Relaxed structures: I-42d CuInSe2(101) on Pm-3m BaSnO3(110)

2 cells of CuInSe2(101) on 3 of BaSnO3(110), with [010] along [1-10]; the film is strained by +0.8% and −4.7% in the plane and +1.8% along its normal. The learned potential PET-MAD placed the film on the substrate, for up to three pairs of terminations. DFT then relaxed up to 6 Å on each side of the interface, with the rest of the substrate held and the rest of the film rigid, and the same atoms of each slab alone.

The interface (21 Ba, 20 Cu, 20 In, 63 O, 40 Se and 21 Sn atoms), relaxed in r2SCAN+rVV10:
185
Lattice="0 5.8312 0 -12.3698 0 0 0 0 60.48" pbc="T T F"
O -10.307 4.471 7.038
O -6.184 4.471 7.038
O -2.061 4.471 7.038
Ba -8.245 5.684 8.046
Ba -4.122 5.684 8.046
Ba 0.001 5.684 8.046
O -8.245 2.621 8.19
O -4.122 2.621 8.19
O 0.001 2.621 8.19
Sn -10.307 2.974 8.287
Sn -6.183 2.974 8.287
Sn -2.06 2.974 8.287
O -10.308 1.304 9.486
O -6.185 1.304 9.486
O -2.061 1.304 9.486
O -10.312 4.23 9.858
O -6.188 4.23 9.858
O -2.065 4.23 9.858
O -8.247 0.017 11.117
O -4.124 0.017 11.117
O -0.001 0.017 11.117
Sn -10.309 5.826 11.121
Sn -6.185 5.826 11.121
Sn -2.062 5.826 11.121
Ba -8.249 2.889 11.168
Ba -4.126 2.889 11.168
Ba -0.003 2.889 11.168
O -10.308 1.458 12.59
O -6.185 1.458 12.59
O -2.062 1.458 12.59
O -10.308 4.373 12.59
O -6.185 4.373 12.59
O -2.062 4.373 12.59
Ba -8.246 0 14.048
Ba -4.123 0 14.048
Ba 0 0 14.048
Sn -10.308 2.916 14.048
O -8.246 2.916 14.048
Sn -6.185 2.916 14.048
O -4.123 2.916 14.048
Sn -2.062 2.916 14.048
O 0 2.916 14.048
O -10.308 1.458 15.506
O -6.185 1.458 15.506
O -2.062 1.458 15.506
O -10.308 4.373 15.506
O -6.185 4.373 15.506
O -2.062 4.373 15.506
Sn -10.308 0 16.964
O -8.246 0 16.964
Sn -6.185 0 16.964
O -4.123 0 16.964
Sn -2.062 0 16.964
O 0 0 16.964
Ba -8.246 2.916 16.964
Ba -4.123 2.916 16.964
Ba 0 2.916 16.964
O -10.308 1.458 18.421
O -6.185 1.458 18.421
O -2.062 1.458 18.421
O -10.308 4.373 18.421
O -6.185 4.373 18.421
O -2.062 4.373 18.421
Ba -8.246 0 19.879
Ba -4.123 0 19.879
Ba 0 0 19.879
Sn -10.308 2.916 19.879
O -8.246 2.916 19.879
Sn -6.185 2.916 19.879
O -4.123 2.916 19.879
Sn -2.062 2.916 19.879
O 0 2.916 19.879
O -10.308 1.458 21.337
O -6.185 1.458 21.337
O -2.062 1.458 21.337
O -10.308 4.373 21.337
O -6.185 4.373 21.337
O -2.062 4.373 21.337
Sn -10.313 0.005 22.801
O -8.254 0.02 22.78
O -4.13 0.007 22.818
Ba -12.366 2.901 22.789
Ba -8.254 2.903 22.771
Ba -4.109 2.895 22.755
O -12.361 5.815 22.808
Sn -6.198 5.83 22.788
Sn -2.051 5.82 22.79
O -10.238 4.28 24.114
O -2.05 4.337 24.217
O -6.249 4.366 24.245
O -6.297 1.381 24.343
O -1.966 1.39 24.297
O -10.312 1.358 24.438
O -4.128 2.57 25.439
O -12.368 2.855 25.68
Sn -6.153 2.938 25.672
Sn -2.081 2.896 25.689
Sn -10.319 3.054 25.693
Ba -8.252 5.819 25.71
Ba -4.121 5.763 25.668
O -8.237 2.781 25.778
Ba -0.135 5.774 25.805
O -10.417 4.716 26.856
O -5.576 4.13 27.14
O -2.495 4.258 27.066
Se -2.224 1.34 28.027
In -4.014 3.327 28.366
Se -7.829 4.634 28.691
In -10.242 5.008 29.022
Se -5.699 1.294 29.056
Se -0.061 3.841 29.404
In -7.696 2.514 30.089
In -1.678 5.708 30.094
Se -9.912 1.289 30.73
Se -3.71 4.282 30.796
Cu -5.499 0.012 31.14
Cu -11.609 2.829 31.394
Se -1.141 1.512 32.045
Se -7.273 4.345 32.013
Cu -3.077 2.821 32.596
Cu -9.149 5.749 32.553
Se -4.819 1.261 33.126
Se -10.934 4.239 33.184
In -6.759 2.778 33.947
In -0.575 5.694 33.947
Se -8.623 1.102 34.617
Se -2.438 4.018 34.617
In -10.484 2.777 35.29
In -4.299 5.692 35.29
Se -0.051 1.259 36.086
Se -6.236 4.175 36.086
Cu -1.813 2.798 36.586
Cu -7.998 5.714 36.586
Se -3.672 1.452 37.254
Se -9.857 4.367 37.254
Cu -5.531 2.799 37.922
Cu -11.716 5.715 37.922
Se -7.288 1.256 38.419
Se -1.103 4.172 38.419
In -9.22 2.778 39.218
In -3.034 5.694 39.218
Se -11.083 1.102 39.888
Se -4.898 4.018 39.888
In -0.574 2.777 40.56
In -6.759 5.692 40.56
Se -2.511 1.259 41.357
Se -8.696 4.175 41.357
Cu -4.273 2.798 41.857
Cu -10.458 5.714 41.857
Se -6.132 1.452 42.525
Se -12.317 4.367 42.525
Cu -7.991 2.799 43.192
Cu -1.806 5.715 43.192
Se -9.748 1.256 43.69
Se -3.563 4.172 43.69
In -11.679 2.778 44.489
In -5.495 5.694 44.489
Se -1.173 1.102 45.158
Se -7.358 4.018 45.158
In -3.034 2.777 45.831
In -9.219 5.692 45.831
Se -4.971 1.259 46.628
Se -11.156 4.175 46.628
Cu -6.733 2.798 47.127
Cu -0.548 5.714 47.127
Se -8.592 1.452 47.796
Se -2.407 4.367 47.796
Cu -10.451 2.799 48.463
Cu -4.266 5.715 48.463
Se -12.225 1.258 48.965
Se -6.04 4.173 48.965
In -1.787 2.769 49.754
In -7.972 5.685 49.754
Se -3.748 1.177 50.397
Se -9.933 4.093 50.397
In -5.564 2.89 51.212
In -11.749 5.805 51.212
Se -7.647 1.408 51.822
Se -1.462 4.324 51.822
Cu -9.899 2.448 52.055
Cu -3.714 5.363 52.055
Cu -0.086 2.719 52.644
Cu -6.271 5.634 52.644
Se -11.146 1.083 53.454
Se -4.962 3.998 53.454

The strained slab of I-42d CuInSe2(101) alone (20 Cu, 20 In and 40 Se atoms), relaxed in r2SCAN+rVV10:
80
Lattice="0 5.8312 0 -12.3698 0 0 0 0 40.32" pbc="T T F"
Se -2.116 1.341 7.391
Se -8.303 4.255 7.392
Se -6.054 1.01 8.623
Se -12.24 3.925 8.623
In -3.93 2.383 8.754
In -10.117 5.299 8.753
In -7.766 2.757 9.392
In -1.58 5.673 9.391
Se -9.833 1.428 10.349
Se -3.647 4.344 10.349
Cu -5.528 0.011 10.717
Cu -11.713 2.926 10.717
Se -1.118 1.449 11.419
Se -7.303 4.365 11.419
Cu -3.001 2.791 12.053
Cu -9.186 5.707 12.053
Se -4.8 1.295 12.607
Se -10.985 4.21 12.607
In -6.775 2.779 13.398
In -0.59 5.694 13.398
Se -8.639 1.103 14.067
Se -2.454 4.019 14.067
In -10.5 2.777 14.74
In -4.315 5.693 14.74
Se -0.067 1.26 15.537
Se -6.252 4.175 15.537
Cu -1.829 2.799 16.036
Cu -8.014 5.715 16.036
Se -3.687 1.452 16.704
Se -9.872 4.368 16.704
Cu -5.547 2.8 17.372
Cu -11.732 5.716 17.372
Se -7.304 1.257 17.87
Se -1.119 4.173 17.87
In -9.235 2.779 18.668
In -3.05 5.694 18.668
Se -11.098 1.103 19.338
Se -4.913 4.019 19.338
In -0.59 2.777 20.011
In -6.775 5.693 20.011
Se -2.527 1.26 20.807
Se -8.711 4.175 20.807
Cu -4.289 2.799 21.307
Cu -10.474 5.715 21.307
Se -6.147 1.452 21.975
Se -12.332 4.368 21.975
Cu -8.007 2.8 22.643
Cu -1.822 5.716 22.643
Se -9.764 1.257 23.14
Se -3.579 4.173 23.14
In -11.695 2.779 23.939
In -5.51 5.694 23.939
Se -1.189 1.103 24.608
Se -7.374 4.019 24.608
In -3.05 2.777 25.282
In -9.235 5.693 25.282
Se -4.987 1.26 26.078
Se -11.171 4.175 26.078
Cu -6.749 2.799 26.578
Cu -0.564 5.715 26.578
Se -8.607 1.452 27.246
Se -2.422 4.368 27.246
Cu -10.466 2.8 27.913
Cu -4.282 5.716 27.913
Se -12.24 1.258 28.415
Se -6.055 4.174 28.415
In -1.803 2.77 29.204
In -7.988 5.686 29.204
Se -3.764 1.178 29.848
Se -9.948 4.093 29.848
In -5.58 2.89 30.662
In -11.765 5.806 30.662
Se -7.663 1.409 31.272
Se -1.478 4.324 31.272
Cu -9.914 2.448 31.506
Cu -3.729 5.364 31.506
Cu -0.102 2.72 32.094
Cu -6.287 5.635 32.094
Se -11.162 1.084 32.904
Se -4.977 3.999 32.904

The interface (21 Ba, 20 Cu, 20 In, 63 O, 40 Se and 21 Sn atoms), relaxed in r2SCAN+rVV10:
185
Lattice="0 5.8312 0 -12.3698 0 0 0 0 60.48" pbc="T T F"
O -10.307 4.471 6.901
O -6.184 4.471 6.901
O -2.061 4.471 6.901
Ba -8.245 5.684 7.909
Ba -4.122 5.684 7.909
Ba 0.001 5.684 7.909
O -8.245 2.621 8.053
O -4.122 2.621 8.053
O 0.001 2.621 8.053
Sn -10.307 2.974 8.15
Sn -6.183 2.974 8.15
Sn -2.06 2.974 8.15
O -10.308 1.304 9.348
O -6.185 1.304 9.348
O -2.061 1.304 9.348
O -10.312 4.23 9.721
O -6.188 4.23 9.721
O -2.065 4.23 9.721
O -8.247 0.017 10.98
O -4.124 0.017 10.98
O -0.001 0.017 10.98
Ba -8.249 2.889 11.031
Ba -4.126 2.889 11.031
Ba -0.003 2.889 11.031
Sn -10.309 5.826 10.984
Sn -6.185 5.826 10.984
Sn -2.062 5.826 10.984
O -10.308 1.458 12.453
O -6.185 1.458 12.453
O -2.062 1.458 12.453
O -10.308 4.373 12.453
O -6.185 4.373 12.453
O -2.062 4.373 12.453
Ba -8.246 0 13.911
Ba -4.123 0 13.911
Ba 0 0 13.911
Sn -10.308 2.916 13.911
O -8.246 2.916 13.911
Sn -6.185 2.916 13.911
O -4.123 2.916 13.911
Sn -2.062 2.916 13.911
O 0 2.916 13.911
O -10.308 1.458 15.368
O -6.185 1.458 15.368
O -2.062 1.458 15.368
O -10.308 4.373 15.368
O -6.185 4.373 15.368
O -2.062 4.373 15.368
Sn -10.308 0 16.826
O -8.246 0 16.826
Sn -6.185 0 16.826
O -4.123 0 16.826
Sn -2.062 0 16.826
O 0 0 16.826
Ba -8.246 2.916 16.826
Ba -4.123 2.916 16.826
Ba 0 2.916 16.826
O -10.308 1.458 18.284
O -6.185 1.458 18.284
O -2.062 1.458 18.284
O -10.308 4.373 18.284
O -6.185 4.373 18.284
O -2.062 4.373 18.284
Ba -8.246 0 19.742
Ba -4.123 0 19.742
Ba 0 0 19.742
Sn -10.308 2.916 19.742
O -8.246 2.916 19.742
Sn -6.185 2.916 19.742
O -4.123 2.916 19.742
Sn -2.062 2.916 19.742
O 0 2.916 19.742
O -10.308 1.458 21.2
O -6.185 1.458 21.2
O -2.062 1.458 21.2
O -10.308 4.373 21.2
O -6.185 4.373 21.2
O -2.062 4.373 21.2
O -8.256 0.021 22.648
Ba -8.235 2.892 22.634
Ba -4.136 2.914 22.613
Ba -0.002 2.89 22.614
O -12.359 0.027 22.66
Sn -6.196 0.007 22.674
O -4.128 0.002 22.696
Sn -10.307 5.811 22.655
Sn -2.054 5.827 22.667
O -1.993 4.248 23.928
O -6.273 4.3 23.996
O -10.303 4.292 24.053
O -10.282 1.292 24.252
O -6.197 1.344 24.29
O -2.071 1.29 24.305
O -4.134 2.884 25.343
O -0.021 2.669 25.531
Sn -10.325 2.865 25.484
Sn -6.183 3.017 25.535
Sn -2.067 2.979 25.471
O -8.219 2.688 25.605
Ba -8.272 5.717 25.745
Ba -4.136 5.811 25.658
Ba -12.325 5.69 25.769
O -2.036 4.509 26.724
O -6.192 4.56 26.823
O -10.283 4.144 26.959
Se -10.314 0.872 28.314
Se -4.216 2.493 28.331
Cu -9.422 3.077 28.287
Cu -2.786 4.296 28.523
Cu -5.703 4.374 28.77
Cu -12.161 1.39 29.602
Se -1.719 0.089 29.798
Se -7.708 3.358 29.769
In -9.871 4.889 30.231
In -3.709 1.572 30.624
Se -5.609 5.699 30.948
Se -11.618 3.051 31.157
In -7.415 1.646 31.734
In -1.241 4.474 31.887
Se -9.396 0.184 32.56
Se -3.277 3.103 32.655
Cu -5.082 4.666 33.044
Cu -11.175 1.674 33.089
Se -0.706 0.354 33.748
Se -6.891 3.27 33.748
Cu -2.565 1.702 34.416
Cu -8.75 4.618 34.416
Se -4.323 0.159 34.913
Se -10.508 3.074 34.913
In -6.254 1.681 35.712
In -0.069 4.596 35.712
Se -8.117 0.005 36.382
Se -1.932 2.921 36.382
In -9.978 1.679 37.055
In -3.794 4.595 37.055
Se -11.915 0.162 37.851
Se -5.73 3.077 37.851
Cu -1.308 1.701 38.35
Cu -7.492 4.616 38.35
Se -3.166 0.354 39.019
Se -9.351 3.27 39.019
Cu -5.025 1.702 39.686
Cu -11.21 4.618 39.686
Se -6.782 0.159 40.184
Se -0.598 3.074 40.184
In -8.714 1.681 40.983
In -2.529 4.596 40.983
Se -10.577 0.005 41.652
Se -4.392 2.921 41.652
In -0.069 1.679 42.325
In -6.253 4.595 42.325
Se -2.005 0.162 43.122
Se -8.19 3.077 43.122
Cu -3.767 1.701 43.621
Cu -9.952 4.616 43.621
Se -5.626 0.354 44.29
Se -11.811 3.27 44.29
Cu -7.485 1.702 44.957
Cu -1.3 4.618 44.957
Se -9.242 0.159 45.455
Se -3.058 3.074 45.455
In -11.174 1.681 46.253
In -4.989 4.596 46.253
Se -0.667 0.005 46.923
Se -6.852 2.921 46.923
In -2.529 1.679 47.596
In -8.713 4.595 47.596
Se -4.505 0.197 48.377
Se -10.69 3.112 48.377
Cu -6.311 1.677 48.933
Cu -0.126 4.593 48.933
Se -8.204 0.357 49.57
Se -2.019 3.273 49.57
Cu -9.977 1.852 50.29
Cu -3.792 4.768 50.29
Se -11.845 0.329 50.63
Se -5.66 3.244 50.63
In -1.537 1.654 51.59
In -7.722 4.57 51.59
In -5.373 1.273 52.208
In -11.558 4.189 52.208
Se -9.43 2.835 52.387
Se -3.245 5.751 52.387
Se -7.208 0.271 53.568
Se -1.023 3.186 53.568

The strained slab of I-42d CuInSe2(101) alone (20 Cu, 20 In and 40 Se atoms), relaxed in r2SCAN+rVV10:
80
Lattice="0 5.8312 0 -12.3698 0 0 0 0 40.32" pbc="T T F"
Se -4.337 2.875 7.418
Se -10.522 5.791 7.418
Cu -9.195 1.589 8.192
Cu -3.01 4.505 8.192
Cu -11.758 1.322 8.825
Cu -5.572 4.238 8.825
Se -1.642 0.271 9.039
Se -7.827 3.187 9.039
In -3.71 1.773 9.661
In -9.895 4.689 9.66
Se -5.514 0.044 10.479
Se -11.699 2.96 10.478
In -7.482 1.642 11.121
In -1.297 4.557 11.121
Se -9.419 0.132 11.909
Se -3.235 3.048 11.909
Cu -11.191 1.653 12.427
Cu -5.006 4.569 12.427
Se -0.708 0.333 13.081
Se -6.893 3.248 13.081
Cu -2.567 1.68 13.749
Cu -8.752 4.596 13.749
Se -4.325 0.137 14.246
Se -10.51 3.053 14.246
In -6.256 1.659 15.045
In -0.071 4.575 15.045
Se -1.934 2.899 15.715
Se -8.119 5.814 15.715
In -9.98 1.658 16.388
In -3.796 4.573 16.388
Se -11.917 0.14 17.184
Se -5.732 3.055 17.184
Cu -1.31 1.679 17.684
Cu -7.495 4.595 17.684
Se -3.168 0.333 18.352
Se -9.353 3.248 18.352
Cu -5.027 1.68 19.019
Cu -11.212 4.596 19.019
Se -6.785 0.137 19.517
Se -0.6 3.053 19.517
In -8.716 1.659 20.316
In -2.531 4.575 20.316
Se -4.394 2.899 20.985
Se -10.579 5.814 20.985
In -0.071 1.658 21.658
In -6.255 4.573 21.658
Se -2.007 0.14 22.455
Se -8.192 3.055 22.455
Cu -3.77 1.679 22.954
Cu -9.954 4.595 22.954
Se -5.628 0.333 23.623
Se -11.813 3.248 23.623
Cu -7.487 1.68 24.29
Cu -1.302 4.596 24.29
Se -9.245 0.137 24.788
Se -3.06 3.053 24.788
In -11.176 1.659 25.586
In -4.991 4.575 25.586
Se -6.854 2.899 26.256
Se -0.669 5.814 26.256
In -2.531 1.658 26.929
In -8.716 4.573 26.929
Se -4.507 0.175 27.709
Se -10.692 3.091 27.709
Cu -6.313 1.656 28.266
Cu -0.129 4.571 28.266
Se -8.206 0.336 28.903
Se -2.021 3.251 28.903
Cu -9.979 1.83 29.623
Cu -3.794 4.746 29.623
Se -11.847 0.307 29.963
Se -5.662 3.223 29.963
In -1.539 1.633 30.923
In -7.724 4.548 30.923
In -5.375 1.251 31.541
In -11.56 4.167 31.541
Se -9.432 2.814 31.72
Se -3.247 5.729 31.72
Se -7.21 0.249 32.901
Se -1.026 3.164 32.901
